Relaxed surfaces of NiCrO4 (Cmcm)

Miller indices refer to the conventional cell with roughly a = 5.5 Å, b = 8.2 Å, c = 6.2 Å. A slab's termination, or an adsorbate's site, needn't be the most stable one. Unless it was free, the lattice is the bulk crystal's, which may come from another functional.

A (011) slab with H2O added as an adsorbate (Cr16H2Ni16O65), relaxed in r2SCAN+U with the first 32 atoms held:
99
Lattice="-10.9321 0 0 -5.4661 -10.274 0 0 0 23.8988" pbc="T T F"
O -13.674 -8.691 5.738
O -8.205 -8.692 5.738
O -8.186 -3.452 5.987
O -2.729 -3.452 5.987
O -9.539 -1.072 5.995
O -6.866 -1.053 5.988
O -4.073 -1.067 5.994
O -1.399 -1.058 5.989
Cr -8.195 -1.859 6.506
Cr -2.732 -1.859 6.507
Ni -10.933 -0.163 7.029
Ni -5.467 -0.162 7.027
Ni -8.201 -4.952 7.121
Ni -2.738 -4.953 7.121
Cr -13.669 -8.437 7.277
Cr -8.202 -8.437 7.277
O -13.67 -6.817 7.563
O -8.201 -6.816 7.562
O -15.075 -9.141 7.939
O -12.257 -9.139 7.931
O -9.609 -9.139 7.937
O -6.791 -9.139 7.933
O -8.195 -1.842 8.132
O -2.732 -1.842 8.132
O -10.935 -6.632 8.369
O -5.468 -6.633 8.375
O -12.32 -4.323 8.411
O -9.554 -4.32 8.406
O -6.853 -4.325 8.415
O -4.088 -4.322 8.411
O -10.935 -1.541 8.47
O -5.469 -1.539 8.469
Cr -10.935 -5.13 8.936
Cr -5.469 -5.131 8.941
Ni -10.941 -8.418 9.339
Ni -5.463 -8.42 9.341
Ni -8.201 -3.199 9.537
Ni -2.736 -3.202 9.538
Cr -10.935 -1.413 10.07
Cr -5.469 -1.412 10.069
O -10.934 -10.123 10.441
O -5.47 -10.124 10.442
O -10.936 -5.147 10.54
O -5.465 -5.147 10.545
O -12.285 -7.692 10.737
O -9.588 -7.679 10.709
O -6.816 -7.68 10.71
O -4.12 -7.694 10.741
O -9.55 -2.163 10.684
O -6.852 -2.161 10.686
O -4.083 -2.161 10.684
O -1.387 -2.163 10.685
O -8.202 -4.695 10.85
O -2.736 -4.7 10.857
O -13.667 -10.005 10.95
O -8.203 -9.989 10.951
Cr -8.202 -8.427 11.323
Cr -13.668 -8.45 11.357
Ni -10.938 -6.641 11.86
Ni -5.466 -6.644 11.863
Ni -8.205 -1.418 12.058
Ni -2.733 -1.421 12.052
Cr -8.202 -4.706 12.454
Cr -2.735 -4.712 12.462
O -8.203 -8.296 12.924
O -13.667 -8.363 12.957
O -12.285 -5.518 12.993
O -9.585 -5.512 12.98
O -6.819 -5.515 12.981
O -4.117 -5.519 12.995
O -8.202 -3.204 13.021
O -2.736 -3.208 13.023
O -10.928 -7.987 13.277
O -5.473 -7.988 13.284
O -9.552 -0.7 13.438
O -6.85 -0.709 13.443
O -1.423 -0.687 13.447
O -4.056 -0.696 13.451
O -10.952 -3.014 13.825
O -5.454 -3.019 13.816
Cr -10.948 -1.394 14.104
Cr -5.458 -1.403 14.105
Ni -10.927 -4.873 14.267
Ni -5.476 -4.879 14.267
Ni -8.202 -9.667 14.365
Ni -13.673 -9.748 14.473
Cr -10.914 -7.954 14.902
Cr -5.49 -7.955 14.908
O -9.591 -8.777 15.416
O -6.822 -8.765 15.42
O -15.088 -8.73 15.448
O -12.258 -8.713 15.436
O -10.885 -6.359 15.419
O -5.509 -6.36 15.425
O -10.955 -1.127 15.647
O -5.461 -1.15 15.658
O -8.183 -0.788 16.067
H -7.301 -0.705 16.46
H -8.82 -0.434 16.7

A (011) slab with H2O added as an adsorbate (Cr16H2Ni16O65, net moment 2 μB), relaxed in r2SCAN+U with the first 32 atoms held:
99
Lattice="-10.9321 0 0 -5.4661 -10.274 0 0 0 23.8988" pbc="T T F"
O -13.674 -8.691 5.738
O -8.205 -8.692 5.738
O -8.186 -3.452 5.987
O -2.729 -3.452 5.987
O -9.539 -1.072 5.995
O -6.866 -1.053 5.988
O -4.073 -1.067 5.994
O -1.399 -1.058 5.989
Cr -8.195 -1.859 6.506
Cr -2.732 -1.859 6.507
Ni -10.933 -0.163 7.029
Ni -5.467 -0.162 7.027
Ni -8.201 -4.952 7.121
Ni -2.738 -4.953 7.121
Cr -13.669 -8.437 7.277
Cr -8.202 -8.437 7.277
O -13.67 -6.817 7.563
O -8.201 -6.816 7.562
O -15.075 -9.141 7.939
O -12.257 -9.139 7.931
O -9.609 -9.139 7.937
O -6.791 -9.139 7.933
O -8.195 -1.842 8.132
O -2.732 -1.842 8.132
O -10.935 -6.632 8.369
O -5.468 -6.633 8.375
O -12.32 -4.323 8.411
O -9.554 -4.32 8.406
O -6.853 -4.325 8.415
O -4.088 -4.322 8.411
O -10.935 -1.541 8.47
O -5.469 -1.539 8.469
Cr -10.937 -5.128 8.934
Cr -5.47 -5.131 8.941
Ni -10.931 -8.416 9.337
Ni -5.469 -8.421 9.336
Ni -8.203 -3.203 9.544
Ni -2.737 -3.206 9.537
Cr -10.93 -1.411 10.07
Cr -5.465 -1.409 10.069
O -10.932 -10.12 10.441
O -5.471 -10.122 10.443
O -10.937 -5.133 10.539
O -5.489 -5.148 10.545
O -12.282 -7.681 10.701
O -9.585 -7.676 10.732
O -6.819 -7.692 10.713
O -4.122 -7.684 10.718
O -6.85 -2.16 10.688
O -4.084 -2.16 10.684
O -1.378 -2.167 10.681
O -9.539 -2.148 10.693
O -2.764 -4.703 10.827
O -8.236 -4.695 10.888
O -13.662 -9.988 10.963
O -8.207 -10.002 10.968
Cr -13.663 -8.423 11.327
Cr -8.203 -8.439 11.334
Ni -10.961 -6.605 11.866
Ni -5.48 -6.645 11.866
Ni -2.725 -1.467 12.063
Ni -8.171 -1.406 12.061
Cr -2.754 -4.748 12.437
Cr -8.233 -4.693 12.492
O -13.65 -8.292 12.929
O -8.182 -8.315 12.938
O -12.37 -5.605 12.923
O -6.873 -5.541 13.012
O -4.169 -5.526 12.978
O -9.668 -5.431 13.043
O -8.151 -3.185 13.028
O -2.686 -3.24 13.027
O -10.886 -7.994 13.243
O -5.46 -8.023 13.271
O -1.358 -0.753 13.443
O -9.49 -0.7 13.499
O -6.845 -0.677 13.481
O -4.028 -0.731 13.476
O -10.815 -3.065 13.612
O -5.477 -3.025 13.869
Cr -10.886 -1.483 14.059
Cr -5.448 -1.405 14.141
Ni -5.486 -4.905 14.273
Ni -8.166 -9.711 14.353
Ni -13.611 -9.634 14.384
Ni -10.741 -4.744 14.415
Cr -5.454 -8.012 14.892
Cr -10.857 -7.939 14.857
O -10.722 -6.331 15.348
O -15.033 -8.783 15.416
O -9.566 -8.804 15.381
O -6.77 -8.846 15.412
O -12.231 -8.654 15.404
O -5.492 -6.421 15.411
O -10.947 -1.444 15.642
O -5.444 -1.138 15.68
O -11.764 -4.063 15.862
H -11.505 -3.144 16.09
H -11.619 -4.645 16.62

A (011) slab with H2O added as an adsorbate (Cr16H2Ni16O65, net moment 2 μB), relaxed in r2SCAN+U with the first 32 atoms held:
99
Lattice="-10.9321 0 0 -5.4661 -10.274 0 0 0 23.8988" pbc="T T F"
O -13.674 -8.691 5.738
O -8.205 -8.692 5.738
O -8.186 -3.452 5.987
O -2.729 -3.452 5.987
O -9.539 -1.072 5.995
O -6.866 -1.053 5.988
O -4.073 -1.067 5.994
O -1.399 -1.058 5.989
Cr -8.195 -1.859 6.506
Cr -2.732 -1.859 6.507
Ni -10.933 -0.163 7.029
Ni -5.467 -0.162 7.027
Ni -8.201 -4.952 7.121
Ni -2.738 -4.953 7.121
Cr -13.669 -8.437 7.277
Cr -8.202 -8.437 7.277
O -13.67 -6.817 7.563
O -8.201 -6.816 7.562
O -15.075 -9.141 7.939
O -12.257 -9.139 7.931
O -9.609 -9.139 7.937
O -6.791 -9.139 7.933
O -8.195 -1.842 8.132
O -2.732 -1.842 8.132
O -10.935 -6.632 8.369
O -5.468 -6.633 8.375
O -12.32 -4.323 8.411
O -9.554 -4.32 8.406
O -6.853 -4.325 8.415
O -4.088 -4.322 8.411
O -10.935 -1.541 8.47
O -5.469 -1.539 8.469
Cr -10.935 -5.13 8.935
Cr -5.469 -5.131 8.939
Ni -10.94 -8.422 9.331
Ni -5.464 -8.423 9.333
Ni -8.201 -3.199 9.547
Ni -2.736 -3.2 9.535
Cr -10.933 -1.414 10.072
Cr -5.469 -1.413 10.071
O -10.932 -10.126 10.444
O -5.472 -10.127 10.445
O -10.927 -5.141 10.54
O -5.474 -5.141 10.545
O -12.267 -7.67 10.679
O -9.579 -7.693 10.71
O -6.825 -7.693 10.71
O -4.138 -7.671 10.682
O -9.548 -2.157 10.698
O -6.852 -2.157 10.699
O -4.083 -2.164 10.687
O -1.385 -2.166 10.689
O -2.735 -4.698 10.848
O -8.203 -4.706 10.866
O -13.667 -9.994 11.048
O -8.202 -10.007 10.97
Cr -13.668 -8.394 11.323
Cr -8.202 -8.442 11.333
Ni -10.94 -6.653 11.835
Ni -5.463 -6.653 11.836
Ni -8.202 -1.415 12.086
Ni -2.733 -1.441 12.063
Cr -8.202 -4.729 12.471
Cr -2.734 -4.723 12.451
O -8.202 -8.312 12.938
O -13.668 -8.161 12.88
O -12.282 -5.531 12.971
O -9.587 -5.541 12.999
O -6.817 -5.542 12.997
O -4.118 -5.531 12.973
O -8.2 -3.226 13.03
O -2.733 -3.223 13.028
O -10.951 -8.049 13.223
O -5.454 -8.047 13.227
O -4.075 -0.737 13.475
O -1.395 -0.734 13.479
O -9.495 -0.727 13.571
O -6.903 -0.729 13.57
O -10.925 -3.053 13.893
O -5.473 -3.056 13.881
Cr -10.938 -1.436 14.183
Cr -5.461 -1.439 14.177
Ni -10.949 -4.937 14.28
Ni -5.454 -4.938 14.28
Ni -8.2 -9.695 14.363
Ni -13.669 -9.927 14.477
Cr -11.007 -8.066 14.838
Cr -5.399 -8.064 14.842
O -14.994 -8.92 15.326
O -12.347 -8.918 15.324
O -9.65 -8.825 15.37
O -6.758 -8.817 15.376
O -11.046 -6.482 15.375
O -5.357 -6.479 15.381
O -11.009 -1.187 15.723
O -5.395 -1.198 15.722
O -8.188 -1.252 16.43
H -7.358 -0.945 16.812
H -8.882 -0.819 16.94

A (011) slab with H2O added as an adsorbate (Cr16H2Ni16O65), relaxed in r2SCAN+U with the first 32 atoms held:
99
Lattice="-10.9321 0 0 -5.4661 -10.274 0 0 0 23.8988" pbc="T T F"
O -13.674 -8.691 5.738
O -8.205 -8.692 5.738
O -8.186 -3.452 5.987
O -2.729 -3.452 5.987
O -9.539 -1.072 5.995
O -6.866 -1.053 5.988
O -4.073 -1.067 5.994
O -1.399 -1.058 5.989
Cr -8.195 -1.859 6.506
Cr -2.732 -1.859 6.507
Ni -10.933 -0.163 7.029
Ni -5.467 -0.162 7.027
Ni -8.201 -4.952 7.121
Ni -2.738 -4.953 7.121
Cr -13.669 -8.437 7.277
Cr -8.202 -8.437 7.277
O -13.67 -6.817 7.563
O -8.201 -6.816 7.562
O -15.075 -9.141 7.939
O -12.257 -9.139 7.931
O -9.609 -9.139 7.937
O -6.791 -9.139 7.933
O -8.195 -1.842 8.132
O -2.732 -1.842 8.132
O -10.935 -6.632 8.369
O -5.468 -6.633 8.375
O -12.32 -4.323 8.411
O -9.554 -4.32 8.406
O -6.853 -4.325 8.415
O -4.088 -4.322 8.411
O -10.935 -1.541 8.47
O -5.469 -1.539 8.469
Cr -10.935 -5.13 8.937
Cr -5.469 -5.131 8.941
Ni -10.934 -8.415 9.337
Ni -5.467 -8.419 9.336
Ni -8.204 -3.202 9.541
Ni -2.735 -3.205 9.538
Cr -10.933 -1.41 10.07
Cr -5.469 -1.41 10.068
O -10.934 -10.121 10.44
O -5.469 -10.121 10.441
O -10.936 -5.145 10.541
O -5.47 -5.146 10.546
O -12.28 -7.677 10.715
O -9.587 -7.674 10.716
O -6.817 -7.682 10.709
O -4.119 -7.682 10.717
O -9.545 -2.152 10.687
O -6.852 -2.16 10.686
O -4.086 -2.163 10.681
O -1.387 -2.16 10.681
O -8.209 -9.989 10.946
O -8.216 -4.695 10.865
O -2.734 -4.7 10.86
O -13.661 -9.989 10.965
Cr -13.663 -8.425 11.332
Cr -8.203 -8.428 11.323
Ni -10.935 -6.629 11.875
Ni -5.472 -6.643 11.862
Ni -2.742 -1.425 12.043
Ni -8.187 -1.42 12.064
Cr -8.214 -4.712 12.471
Cr -2.738 -4.712 12.466
O -13.659 -8.293 12.933
O -8.196 -8.304 12.925
O -12.293 -5.518 12.999
O -9.603 -5.493 13.007
O -6.832 -5.532 12.993
O -4.124 -5.521 12.99
O -8.189 -3.205 13.033
O -2.74 -3.205 13.021
O -10.919 -8.005 13.263
O -5.461 -8.011 13.269
O -1.396 -0.684 13.41
O -10.9 -2.986 13.535
O -9.511 -0.676 13.467
O -6.866 -0.702 13.472
O -4.052 -0.717 13.459
O -5.471 -3.033 13.841
Cr -10.928 -1.433 14.017
Cr -5.46 -1.414 14.125
Ni -5.476 -4.902 14.274
Ni -10.979 -4.818 14.316
Ni -13.643 -9.662 14.376
Ni -8.191 -9.69 14.351
Cr -10.902 -7.995 14.889
Cr -5.464 -8 14.892
O -15.056 -8.79 15.414
O -12.258 -8.762 15.417
O -9.581 -8.823 15.403
O -6.791 -8.816 15.405
O -10.853 -6.42 15.417
O -5.479 -6.408 15.414
O -10.989 -1.423 15.602
O -5.453 -1.161 15.665
O -12.028 -4.011 15.866
H -11.76 -3.094 16.069
H -11.917 -4.55 16.657

A (011) slab with H2O added as an adsorbate (Cr16H2Ni16O65), relaxed in r2SCAN+U with the first 32 atoms held:
99
Lattice="-10.9321 0 0 -5.4661 -10.274 0 0 0 23.8988" pbc="T T F"
O -13.674 -8.691 5.738
O -8.205 -8.692 5.738
O -8.186 -3.452 5.987
O -2.729 -3.452 5.987
O -9.539 -1.072 5.995
O -6.866 -1.053 5.988
O -4.073 -1.067 5.994
O -1.399 -1.058 5.989
Cr -8.195 -1.859 6.506
Cr -2.732 -1.859 6.507
Ni -10.933 -0.163 7.029
Ni -5.467 -0.162 7.027
Ni -8.201 -4.952 7.121
Ni -2.738 -4.953 7.121
Cr -13.669 -8.437 7.277
Cr -8.202 -8.437 7.277
O -13.67 -6.817 7.563
O -8.201 -6.816 7.562
O -15.075 -9.141 7.939
O -12.257 -9.139 7.931
O -9.609 -9.139 7.937
O -6.791 -9.139 7.933
O -8.195 -1.842 8.132
O -2.732 -1.842 8.132
O -10.935 -6.632 8.369
O -5.468 -6.633 8.375
O -12.32 -4.323 8.411
O -9.554 -4.32 8.406
O -6.853 -4.325 8.415
O -4.088 -4.322 8.411
O -10.935 -1.541 8.47
O -5.469 -1.539 8.469
Cr -10.935 -5.13 8.935
Cr -5.469 -5.131 8.94
Ni -10.941 -8.419 9.339
Ni -5.463 -8.42 9.341
Ni -8.202 -3.199 9.536
Ni -2.736 -3.202 9.538
Cr -10.935 -1.413 10.07
Cr -5.468 -1.411 10.069
O -10.934 -10.123 10.441
O -5.47 -10.124 10.442
O -10.936 -5.147 10.54
O -5.465 -5.147 10.545
O -12.285 -7.692 10.737
O -9.588 -7.68 10.71
O -6.817 -7.68 10.71
O -4.12 -7.693 10.74
O -9.55 -2.162 10.684
O -6.851 -2.162 10.685
O -4.083 -2.161 10.684
O -1.387 -2.162 10.686
O -8.203 -4.694 10.85
O -2.736 -4.699 10.857
O -13.668 -10.005 10.951
O -8.202 -9.989 10.952
Cr -8.202 -8.427 11.324
Cr -13.668 -8.449 11.356
Ni -10.938 -6.642 11.86
Ni -5.466 -6.643 11.862
Ni -8.202 -1.419 12.057
Ni -2.735 -1.421 12.052
Cr -8.202 -4.706 12.455
Cr -2.736 -4.712 12.462
O -8.202 -8.295 12.925
O -13.667 -8.36 12.956
O -12.285 -5.518 12.992
O -9.585 -5.513 12.981
O -6.819 -5.513 12.98
O -4.117 -5.518 12.995
O -8.201 -3.204 13.021
O -2.736 -3.208 13.022
O -10.93 -7.988 13.279
O -5.475 -7.988 13.281
O -9.555 -0.704 13.435
O -6.849 -0.705 13.437
O -4.053 -0.693 13.449
O -1.421 -0.691 13.45
O -10.952 -3.015 13.826
O -5.452 -3.016 13.826
Cr -10.947 -1.396 14.106
Cr -5.457 -1.397 14.106
Ni -10.928 -4.876 14.267
Ni -5.476 -4.877 14.268
Ni -8.201 -9.667 14.364
Ni -13.669 -9.749 14.469
Cr -10.915 -7.956 14.902
Cr -5.489 -7.956 14.904
O -9.588 -8.773 15.415
O -6.818 -8.77 15.419
O -15.084 -8.728 15.44
O -12.254 -8.724 15.439
O -10.892 -6.361 15.42
O -5.511 -6.361 15.422
O -10.948 -1.13 15.652
O -5.458 -1.132 15.654
O -8.199 -0.803 16.051
H -8.96 -0.565 16.597
H -7.396 -0.61 16.555

A (011) slab with NH3 added as an adsorbate (Cr16H3NNi16O64), relaxed in r2SCAN+U with the first 32 atoms held:
100
Lattice="-10.9321 0 0 -5.4661 -10.274 0 0 0 23.8988" pbc="T T F"
O -13.674 -8.691 5.738
O -8.205 -8.692 5.738
O -8.186 -3.452 5.987
O -2.729 -3.452 5.987
O -9.539 -1.072 5.995
O -6.866 -1.053 5.988
O -4.073 -1.067 5.994
O -1.399 -1.058 5.989
Cr -8.195 -1.859 6.506
Cr -2.732 -1.859 6.507
Ni -10.933 -0.163 7.029
Ni -5.467 -0.162 7.027
Ni -8.201 -4.952 7.121
Ni -2.738 -4.953 7.121
Cr -13.669 -8.437 7.277
Cr -8.202 -8.437 7.277
O -13.67 -6.817 7.563
O -8.201 -6.816 7.562
O -15.075 -9.141 7.939
O -12.257 -9.139 7.931
O -9.609 -9.139 7.937
O -6.791 -9.139 7.933
O -8.195 -1.842 8.132
O -2.732 -1.842 8.132
O -10.935 -6.632 8.369
O -5.468 -6.633 8.375
O -12.32 -4.323 8.411
O -9.554 -4.32 8.406
O -6.853 -4.325 8.415
O -4.088 -4.322 8.411
O -10.935 -1.541 8.47
O -5.469 -1.539 8.469
Cr -10.934 -5.13 8.936
Cr -5.469 -5.131 8.942
Ni -10.937 -8.419 9.333
Ni -5.471 -8.417 9.34
Ni -8.199 -3.204 9.541
Ni -2.738 -3.203 9.537
Cr -10.937 -1.413 10.07
Cr -5.471 -1.41 10.069
O -10.935 -10.121 10.44
O -5.471 -10.124 10.442
O -10.928 -5.146 10.541
O -5.462 -5.145 10.546
O -12.287 -7.679 10.711
O -9.588 -7.685 10.706
O -6.819 -7.674 10.718
O -4.127 -7.674 10.716
O -9.553 -2.164 10.684
O -6.858 -2.151 10.685
O -4.085 -2.162 10.681
O -1.387 -2.166 10.686
O -8.195 -9.992 10.948
O -8.173 -4.696 10.866
O -2.739 -4.697 10.862
O -13.68 -9.986 10.957
Cr -13.675 -8.423 11.327
Cr -8.202 -8.43 11.324
Ni -10.926 -6.645 11.856
Ni -5.471 -6.629 11.884
Ni -2.738 -1.43 12.048
Ni -8.22 -1.419 12.056
Cr -8.174 -4.711 12.472
Cr -2.732 -4.719 12.465
O -13.679 -8.289 12.928
O -8.212 -8.305 12.926
O -12.273 -5.522 12.988
O -9.555 -5.543 12.987
O -6.783 -5.478 13.02
O -4.099 -5.528 13.007
O -8.216 -3.203 13.031
O -2.736 -3.216 13.047
O -10.946 -8.005 13.269
O -5.494 -8.018 13.258
O -6.909 -0.657 13.439
O -4.078 -0.681 13.41
O -9.547 -0.704 13.464
O -1.426 -0.728 13.464
O -5.516 -2.973 13.575
O -10.934 -3.041 13.838
Cr -5.495 -1.408 14.02
Cr -10.945 -1.42 14.122
Ni -8.224 -9.693 14.349
Ni -10.901 -4.909 14.259
Ni -13.697 -9.661 14.368
Ni -5.395 -4.81 14.362
Cr -10.947 -7.993 14.892
Cr -5.514 -8.016 14.886
O -6.829 -8.852 15.406
O -15.08 -8.769 15.414
O -12.287 -8.781 15.413
O -9.62 -8.807 15.405
O -10.937 -6.398 15.417
O -5.579 -6.449 15.415
H -3.32 -3.76 15.495
O -5.464 -1.333 15.595
O -10.949 -1.173 15.665
N -4.22 -4.061 15.853
H -4.641 -3.236 16.278
H -4.067 -4.766 16.565

A (011) slab with NH3 added as an adsorbate (Cr16H3NNi16O64, net moment 2 μB), relaxed in r2SCAN+U with the first 32 atoms held:
100
Lattice="-10.9321 0 0 -5.4661 -10.274 0 0 0 23.8988" pbc="T T F"
O -13.674 -8.691 5.738
O -8.205 -8.692 5.738
O -8.186 -3.452 5.987
O -2.729 -3.452 5.987
O -9.539 -1.072 5.995
O -6.866 -1.053 5.988
O -4.073 -1.067 5.994
O -1.399 -1.058 5.989
Cr -8.195 -1.859 6.506
Cr -2.732 -1.859 6.507
Ni -10.933 -0.163 7.029
Ni -5.467 -0.162 7.027
Ni -8.201 -4.952 7.121
Ni -2.738 -4.953 7.121
Cr -13.669 -8.437 7.277
Cr -8.202 -8.437 7.277
O -13.67 -6.817 7.563
O -8.201 -6.816 7.562
O -15.075 -9.141 7.939
O -12.257 -9.139 7.931
O -9.609 -9.139 7.937
O -6.791 -9.139 7.933
O -8.195 -1.842 8.132
O -2.732 -1.842 8.132
O -10.935 -6.632 8.369
O -5.468 -6.633 8.375
O -12.32 -4.323 8.411
O -9.554 -4.32 8.406
O -6.853 -4.325 8.415
O -4.088 -4.322 8.411
O -10.935 -1.541 8.47
O -5.469 -1.539 8.469
Cr -10.934 -5.13 8.936
Cr -5.468 -5.13 8.941
Ni -10.937 -8.419 9.333
Ni -5.473 -8.417 9.34
Ni -8.2 -3.204 9.542
Ni -2.737 -3.202 9.537
Cr -10.939 -1.412 10.07
Cr -5.472 -1.41 10.069
O -10.936 -10.121 10.44
O -5.473 -10.123 10.442
O -10.92 -5.148 10.541
O -5.462 -5.141 10.545
O -12.287 -7.679 10.71
O -9.589 -7.69 10.708
O -6.822 -7.674 10.722
O -4.128 -7.676 10.71
O -9.554 -2.163 10.684
O -4.089 -2.163 10.682
O -1.388 -2.165 10.688
O -6.861 -2.15 10.688
O -2.728 -4.694 10.846
O -8.169 -4.696 10.876
O -13.681 -9.986 10.953
O -8.195 -9.998 10.961
Cr -13.676 -8.422 11.324
Cr -8.203 -8.435 11.329
Ni -10.925 -6.645 11.857
Ni -5.462 -6.618 11.879
Ni -8.227 -1.413 12.055
Ni -2.745 -1.45 12.06
Cr -8.171 -4.703 12.482
Cr -2.726 -4.736 12.452
O -13.682 -8.291 12.925
O -8.218 -8.305 12.931
O -4.068 -5.562 12.972
O -12.256 -5.526 12.98
O -9.542 -5.545 12.997
O -6.761 -5.451 13.034
O -8.233 -3.195 13.03
O -2.759 -3.233 13.059
O -5.507 -8.017 13.242
O -10.948 -8.011 13.269
O -4.095 -0.706 13.423
O -9.559 -0.694 13.467
O -6.919 -0.667 13.452
O -1.439 -0.733 13.475
O -5.545 -3.006 13.605
O -10.933 -3.036 13.852
Cr -5.513 -1.427 14.035
Cr -10.952 -1.415 14.131
Ni -8.235 -9.698 14.35
Ni -10.904 -4.909 14.259
Ni -13.711 -9.651 14.371
Ni -5.505 -4.776 14.388
Cr -10.953 -7.998 14.892
Cr -5.529 -7.989 14.866
H -3.46 -3.726 15.345
O -12.297 -8.779 15.413
O -9.629 -8.817 15.408
O -6.836 -8.833 15.392
O -15.09 -8.724 15.404
O -10.935 -6.403 15.415
O -5.619 -6.406 15.369
O -5.48 -1.34 15.606
O -10.953 -1.16 15.673
N -4.299 -4.095 15.784
H -4.718 -3.328 16.306
H -4.05 -4.845 16.422

A (011) slab with NH3 added as an adsorbate (Cr16H3NNi16O64), relaxed in r2SCAN+U with the first 32 atoms held:
100
Lattice="-10.9321 0 0 -5.4661 -10.274 0 0 0 23.8988" pbc="T T F"
O -13.674 -8.691 5.738
O -8.205 -8.692 5.738
O -8.186 -3.452 5.987
O -2.729 -3.452 5.987
O -9.539 -1.072 5.995
O -6.866 -1.053 5.988
O -4.073 -1.067 5.994
O -1.399 -1.058 5.989
Cr -8.195 -1.859 6.506
Cr -2.732 -1.859 6.507
Ni -10.933 -0.163 7.029
Ni -5.467 -0.162 7.027
Ni -8.201 -4.952 7.121
Ni -2.738 -4.953 7.121
Cr -13.669 -8.437 7.277
Cr -8.202 -8.437 7.277
O -13.67 -6.817 7.563
O -8.201 -6.816 7.562
O -15.075 -9.141 7.939
O -12.257 -9.139 7.931
O -9.609 -9.139 7.937
O -6.791 -9.139 7.933
O -8.195 -1.842 8.132
O -2.732 -1.842 8.132
O -10.935 -6.632 8.369
O -5.468 -6.633 8.375
O -12.32 -4.323 8.411
O -9.554 -4.32 8.406
O -6.853 -4.325 8.415
O -4.088 -4.322 8.411
O -10.935 -1.541 8.47
O -5.469 -1.539 8.469
Cr -10.934 -5.13 8.936
Cr -5.469 -5.131 8.942
Ni -10.937 -8.419 9.333
Ni -5.471 -8.417 9.34
Ni -8.199 -3.203 9.541
Ni -2.738 -3.203 9.536
Cr -10.937 -1.413 10.07
Cr -5.471 -1.409 10.069
O -10.935 -10.12 10.44
O -5.471 -10.124 10.441
O -10.927 -5.146 10.541
O -5.463 -5.145 10.546
O -12.287 -7.679 10.711
O -9.588 -7.685 10.706
O -6.82 -7.674 10.718
O -4.127 -7.675 10.716
O -9.553 -2.163 10.684
O -6.858 -2.151 10.686
O -4.085 -2.161 10.68
O -1.388 -2.165 10.685
O -8.195 -9.992 10.949
O -8.173 -4.695 10.868
O -2.738 -4.7 10.857
O -13.68 -9.986 10.957
Cr -13.675 -8.423 11.328
Cr -8.202 -8.43 11.324
Ni -10.926 -6.644 11.855
Ni -5.472 -6.628 11.883
Ni -2.738 -1.429 12.048
Ni -8.22 -1.419 12.058
Cr -8.174 -4.71 12.474
Cr -2.731 -4.72 12.461
O -13.679 -8.29 12.929
O -8.213 -8.305 12.926
O -12.273 -5.522 12.984
O -9.555 -5.542 12.988
O -6.783 -5.477 13.02
O -4.097 -5.529 13.003
O -8.216 -3.203 13.033
O -2.735 -3.216 13.041
O -10.947 -8.005 13.269
O -5.496 -8.016 13.259
O -6.909 -0.659 13.443
O -4.079 -0.683 13.414
O -9.549 -0.704 13.466
O -1.428 -0.728 13.465
O -5.516 -2.976 13.574
O -10.936 -3.04 13.837
Cr -5.495 -1.411 14.023
Cr -10.947 -1.42 14.123
Ni -8.226 -9.692 14.349
Ni -10.904 -4.909 14.259
Ni -13.698 -9.662 14.368
Ni -5.39 -4.811 14.359
Cr -10.949 -7.993 14.892
Cr -5.515 -8.013 14.886
O -6.83 -8.85 15.405
O -15.081 -8.765 15.414
O -12.288 -8.781 15.412
O -9.621 -8.805 15.405
O -10.941 -6.398 15.416
O -5.582 -6.445 15.415
H -3.31 -3.723 15.442
O -5.464 -1.341 15.597
O -10.952 -1.174 15.666
N -4.179 -4.076 15.829
H -4.607 -3.295 16.321
H -3.966 -4.811 16.495
